Relaxed surfaces of Cr3Ni3C (Fd-3m)

Miller indices refer to the conventional cell with roughly a = 10.8 Å. A slab's termination, or an adsorbate's site, needn't be the most stable one. Unless it was free, the lattice is the bulk crystal's, which may come from another functional.

A (111) slab (8 C, 24 Cr and 24 Ni atoms, net moment 4 μB), relaxed in r2SCAN with the first 21 atoms held:
56
Lattice="7.5585 0 0 -3.7792 6.5458 0 0 0 25.2932" pbc="T T F"
Cr 4.156 0.217 11.053
Cr 7.182 0.217 11.053
Cr 5.669 2.838 11.053
C 0 2.182 11.518
C 3.779 2.182 11.518
Ni -1.89 5.455 11.518
C 1.89 5.455 11.518
Cr 1.89 1.525 11.982
Cr 0.376 4.147 11.982
Cr 3.403 4.147 11.982
Ni -1.89 3.983 13.311
Ni -3.164 6.191 13.311
Ni -0.615 6.191 13.311
Cr -0.376 1.965 13.525
Cr 4.156 1.965 13.525
Cr 1.89 5.889 13.525
Ni 1.89 3.273 13.814
Ni 1.89 1.091 14.603
C 5.669 1.091 14.603
Ni 0 4.364 14.603
Ni 3.779 4.364 14.603
Ni -0.664 1.798 7.086
Ni 4.444 1.798 7.086
Ni 1.89 6.222 7.086
Cr 1.89 1.562 7.427
Cr 0.408 4.129 7.427
Cr 3.372 4.129 7.427
Ni -1.89 5.455 7.701
Ni 3.799 0.012 8.331
Ni 7.538 0.012 8.331
Ni 5.669 3.25 8.331
C 1.89 3.273 8.44
Ni 5.669 1.091 9.22
Cr 0.363 2.391 9.529
Cr 3.416 2.391 9.529
Cr 1.89 5.036 9.529
Ni 1.89 0.335 9.688
Ni -0.654 4.742 9.688
Ni 4.434 4.742 9.688
Ni -1.89 5.455 15.383
Cr 4.133 0.204 15.641
Cr 7.204 0.204 15.641
Cr 5.669 2.864 15.641
Ni 0.657 2.561 15.934
Ni 3.123 2.561 15.934
Ni 1.89 4.697 15.934
Cr 1.89 0.649 17.238
Cr -0.383 4.585 17.238
Cr 4.162 4.585 17.238
C -1.89 3.355 17.733
C -3.708 6.505 17.733
C -0.071 6.505 17.733
Ni 1.89 3.273 17.813
Cr -0.421 1.939 18.022
Cr 4.201 1.939 18.022
Cr 1.89 5.942 18.022

A (110) slab (12 C, 36 Cr and 36 Ni atoms, net moment 1.8 μB), relaxed in r2SCAN with the first 28 atoms held:
84
Lattice="7.5585 0 0 0 10.6893 0 0 0 24.3432" pbc="T T F"
Ni 1.89 4.91 10.919
Ni 5.669 5.78 10.919
Cr 4.156 1.336 11.158
Cr 7.182 1.336 11.158
Cr 0.376 9.353 11.158
Cr 3.403 9.353 11.158
Ni 1.89 2.672 11.534
C 5.669 2.672 11.534
C 1.89 8.017 11.534
Ni 5.669 8.017 11.534
Cr 4.156 4.008 11.911
Cr 7.182 4.008 11.911
Cr 0.376 6.681 11.911
Cr 3.403 6.681 11.911
Ni 1.89 0.435 12.149
Ni 5.669 10.254 12.149
Ni 0 0 13.424
Ni 3.779 0 13.424
Cr 5.669 1.868 13.424
Ni 0.615 2.237 13.424
Ni 3.164 2.237 13.424
Cr 1.89 4.541 13.424
C 0 5.345 13.424
C 3.779 5.345 13.424
Cr 5.669 6.149 13.424
Ni 4.394 8.452 13.424
Ni 6.943 8.452 13.424
Cr 1.89 8.821 13.424
Ni 1.89 0.359 7.106
Ni 5.669 10.33 7.105
Cr 4.204 3.89 7.53
Cr 7.133 3.89 7.53
Cr 0.423 6.801 7.53
Cr 3.356 6.801 7.53
C 5.669 2.487 7.675
Ni 1.89 2.567 7.676
Ni 5.669 8.122 7.678
C 1.89 8.203 7.676
Cr 4.132 1.283 8.137
Cr 7.205 1.283 8.137
Cr 0.353 9.406 8.137
Cr 3.426 9.406 8.137
Ni 1.89 4.853 8.257
Ni 5.669 5.835 8.256
Cr 1.89 0.809 9.625
Ni 0.659 3.098 9.612
Ni 3.121 3.098 9.612
Ni 0 5.344 9.627
Ni 3.779 5.344 9.627
Ni 4.437 7.59 9.615
Ni 6.901 7.59 9.615
Cr 5.669 9.878 9.623
C 3.781 0 9.667
C 7.557 0 9.667
Cr 5.669 3.476 9.656
Cr 1.89 7.211 9.654
Ni 1.89 0.432 14.683
Ni 5.669 10.284 14.698
Cr 4.169 4.025 14.938
Cr 7.168 4.025 14.938
Cr 0.374 6.671 14.954
Cr 3.405 6.671 14.954
C 5.669 2.637 15.335
Ni 1.89 2.666 15.33
Ni 5.669 8.047 15.311
C 1.89 8.05 15.307
Cr 4.126 1.381 15.653
Cr 7.212 1.381 15.653
Cr 0.34 9.334 15.662
Cr 3.439 9.334 15.662
Ni 5.669 5.838 16.005
Ni 1.89 4.834 16.121
C 0.164 10.561 17.035
C 3.615 10.561 17.035
Cr 5.669 3.53 17.117
Cr 1.89 7.23 17.122
Cr 5.669 9.979 17.15
Cr 1.89 0.729 17.196
Ni 0.669 3.13 17.247
Ni 3.11 3.13 17.247
Ni 3.798 5.389 17.223
Ni 7.539 5.389 17.223
Ni 4.412 7.613 17.216
Ni 6.926 7.613 17.216

A (100) slab (8 C, 24 Cr and 24 Ni atoms, net moment 0.2 μB), relaxed in r2SCAN:
56
Lattice="7.5585 0 0 0 7.5585 0 0 0 24.9693" pbc="T T F"
Cr 4.239 2.156 7.4
Cr 7.099 5.402 7.4
Ni 0.59 0.039 8.002
Ni 3.19 7.519 8.002
Cr 5.669 0 8.063
Ni 1.932 1.824 8.472
C 5.8 1.984 8.537
C 5.538 5.574 8.537
Ni 1.847 5.734 8.472
Ni 0.67 3.734 8.861
Ni 3.109 3.825 8.861
Cr 5.669 3.779 9.349
Cr 7.227 1.543 9.837
Cr 4.111 6.016 9.837
Cr 4.101 1.551 9.875
Cr 7.237 6.008 9.875
Cr 1.89 0 10.278
Ni 1.894 2.521 10.694
Ni 1.885 5.038 10.694
Ni 3.79 3.787 11.12
Ni 7.548 3.771 11.12
C 0.036 0.011 11.152
C 3.743 7.548 11.152
Ni 5.669 2.5 11.609
Ni 5.669 5.059 11.609
Cr 5.669 0 11.938
Cr 0.388 1.507 12.482
Cr 3.396 1.502 12.487
Cr 0.383 6.057 12.487
Cr 3.392 6.052 12.482
Cr 1.89 3.779 13.031
Ni 4.389 3.78 13.36
Ni 6.948 3.779 13.36
C 1.9 1.854 13.818
Ni 5.661 1.9 13.849
C 1.879 5.705 13.818
Ni 5.677 5.658 13.849
Ni 6.927 0.004 14.275
Ni 4.41 7.554 14.275
Cr 1.89 0 14.692
Cr 0.339 2.211 15.094
Cr 3.432 2.221 15.132
Cr 0.347 5.337 15.132
Cr 3.441 5.347 15.094
Cr 5.669 3.779 15.62
Ni 5.623 1.219 16.108
Ni 5.714 6.339 16.108
C 3.874 3.648 16.432
C 7.464 3.911 16.432
Ni 0.065 0.042 16.498
Ni 3.714 7.516 16.498
Cr 1.89 3.779 16.907
Ni 1.929 1.3 16.968
Ni 1.85 6.259 16.968
Cr 7.292 2.349 17.569
Cr 4.046 5.209 17.569
